Relaxed surfaces of W3Al8 (C2/m)

Miller indices refer to the conventional cell with roughly a = 9.2 Å, b = 3.6 Å, c = 10.1 Å, beta = 100.8°. A slab's termination, or an adsorbate's site, needn't be the most stable one. Unless it was free, the lattice is the bulk crystal's, which may come from another functional.

A (113) slab (40 Al and 15 W atoms), relaxed in r2SCAN:
55
Lattice="4.9089 0 0 2.3153 14.6797 0 0 0 24.144" pbc="T T F"
Al 2.78 2.483 7.226
Al 5.273 3.85 7.33
Al 0.36 1.08 7.411
Al 5.247 6.404 7.417
Al 2.854 7.816 7.371
Al 2.698 13.147 7.419
Al 5.249 11.87 7.456
W 2.765 5.145 7.625
Al 5.241 9.282 7.652
W 5.114 14.533 7.76
W 2.825 10.496 7.913
W 1.335 7.764 9.64
Al 3.831 1.221 9.728
Al 3.838 3.847 9.659
Al 1.363 5.178 9.712
Al 3.813 6.481 9.733
W 1.384 2.519 9.754
Al 6.135 13.197 9.787
Al 3.633 14.565 9.778
W 3.643 11.873 9.89
Al 3.712 9.063 9.958
Al 6.122 10.454 9.992
Al 2.483 4.021 11.942
W 4.888 5.19 11.884
Al 2.459 1.322 12.006
Al 4.951 2.634 11.991
Al 2.352 6.734 12.03
W 0 0 12.072
Al 4.872 7.946 12.114
Al 4.765 13.357 12.138
Al 4.741 10.659 12.202
Al 2.273 12.046 12.153
W 2.336 9.489 12.26
Al 1.102 4.226 14.152
Al 3.512 5.617 14.186
W 3.581 2.807 14.254
Al 3.591 0.114 14.366
Al 1.089 1.482 14.357
Al 3.411 8.199 14.411
Al 5.861 9.502 14.432
W 5.84 12.161 14.39
Al 3.393 13.458 14.416
W 5.889 6.916 14.504
Al 3.386 10.833 14.485
W 4.399 4.184 16.231
W 2.11 0.147 16.384
Al 1.983 5.397 16.492
W 4.459 9.535 16.519
Al 4.526 1.532 16.725
Al 1.975 2.809 16.688
Al 1.977 8.276 16.727
Al 6.864 13.6 16.733
Al 4.37 6.864 16.773
Al 1.951 10.83 16.814
Al 4.445 12.197 16.918

A (31-2) slab (40 Al and 15 W atoms), relaxed in r2SCAN:
55
Lattice="7.1321 0 0 0.2806 10.3435 0 0 0 23.7646" pbc="T T F"
Al 0.7 7.075 7.136
Al 3.714 0.413 7.18
Al 5.141 6.125 7.313
Al 3.339 7.988 7.283
Al 1.382 9.916 7.281
Al 6.406 1.373 7.428
Al 4.431 3.329 7.459
Al 7.086 4.2 7.466
W 2.468 5.082 7.55
W 5.905 8.907 7.552
W 1.873 2.36 7.663
W 6.891 5.999 9.521
Al 5.418 0.198 9.63
Al 2.334 6.787 9.598
Al 4.951 7.722 9.578
Al 0.486 8.714 9.559
W 3.103 9.615 9.637
Al 0.964 1.119 9.704
Al 3.554 2.103 9.696
W 6.18 2.862 9.744
Al 4.261 4.922 9.687
Al 1.604 3.986 9.779
Al 5.956 4.694 11.808
W 4.067 6.734 11.786
Al 6.686 7.52 11.783
Al 2.147 8.469 11.812
W 0 0 11.882
Al 2.622 0.923 11.909
Al 4.791 9.42 11.856
Al 5.266 1.875 11.953
Al 0.727 2.823 11.982
W 3.346 3.61 11.979
Al 1.457 5.649 11.957
Al 5.808 6.358 13.985
W 1.233 7.481 14.02
W 4.31 0.729 14.128
Al 3.151 5.422 14.077
Al 3.858 8.241 14.069
Al 6.449 9.224 14.061
Al 1.994 10.146 14.135
Al 6.926 1.629 14.206
Al 2.461 2.621 14.187
Al 5.079 3.557 14.167
W 0.521 4.345 14.243
W 5.54 7.984 16.102
W 1.508 1.436 16.213
W 4.945 5.261 16.215
Al 0.327 6.143 16.298
Al 2.982 7.014 16.306
Al 1.007 8.971 16.337
Al 6.03 0.427 16.484
Al 4.074 2.356 16.482
Al 2.271 4.219 16.452
Al 6.713 3.268 16.628
Al 3.698 9.931 16.585

A (112) slab (32 Al and 12 W atoms), relaxed in r2SCAN:
44
Lattice="4.9089 0 0 0.952 12.3703 0 0 0 25.2828" pbc="T T F"
Al 3.833 8.704 7.492
Al 1.455 4.804 7.955
Al 3.836 6.221 7.988
W 1.385 7.607 7.985
Al 3.864 3.38 8.233
Al 3.901 0.835 8.578
W 1.386 2.182 8.653
Al 2.371 11.872 8.797
Al 4.855 10.49 9.255
W 2.307 9.249 9.715
Al 4.744 7.827 10.074
W 4.86 5.121 10.191
Al 2.3 6.502 10.249
Al 2.434 3.898 10.494
Al 4.91 2.586 10.703
Al 2.476 1.281 10.881
W 0.972 12.33 11.214
Al 3.407 11.082 11.515
Al 0.898 9.803 11.866
Al 3.369 8.468 12.182
W 0.971 7.313 12.467
Al 3.507 5.773 12.565
Al 0.991 4.539 12.718
W 3.527 2.999 12.816
Al 1.128 1.843 13.101
Al 3.6 0.509 13.417
Al 2.043 11.599 13.768
W 4.478 10.351 14.069
Al 2.021 9.03 14.402
Al 4.496 7.726 14.58
Al 2.063 6.413 14.789
Al 2.198 3.81 15.034
W 4.546 5.19 15.092
Al 4.662 2.485 15.209
W 2.191 1.062 15.568
Al 5.504 12.192 16.028
Al 3.079 10.81 16.486
W 3.111 8.129 16.63
Al 5.505 9.476 16.705
Al 0.634 6.931 17.05
W 3.113 2.704 17.298
Al 0.662 4.09 17.294
Al 3.043 5.507 17.328
Al 0.664 1.607 17.791

A (10-1) slab (24 Al and 9 W atoms), relaxed in r2SCAN:
33
Lattice="3.6585 0 0 0 12.1882 0 0 0 26.2205" pbc="T T F"
Al 0 3.615 7.507
Al 0 6.461 8.333
Al 1.829 1.719 8.387
Al 0 9.419 8.767
W 1.829 4.623 9.032
W 0 0.058 9.513
W 1.829 7.637 9.892
Al 0 2.851 10.058
Al 1.829 10.422 10.304
Al 0 5.679 10.824
Al 1.829 1.007 11.044
Al 0 8.557 11.46
Al 1.829 3.818 11.806
Al 0 11.311 12.062
Al 1.829 6.68 12.483
W 0 1.856 12.687
W 1.829 9.498 13.11
W 0 4.952 13.534
Al 1.829 0.127 13.737
Al 0 7.684 14.158
Al 1.829 2.989 14.414
Al 0 10.439 14.76
Al 1.829 5.8 15.176
Al 0 1.128 15.396
Al 1.829 8.574 15.917
Al 0 3.956 16.163
W 1.829 11.359 16.328
W 0 6.749 16.707
W 1.829 2.184 17.189
Al 0 9.577 17.453
Al 1.829 5.088 17.834
Al 0 0.346 17.887
Al 0 3.193 18.714
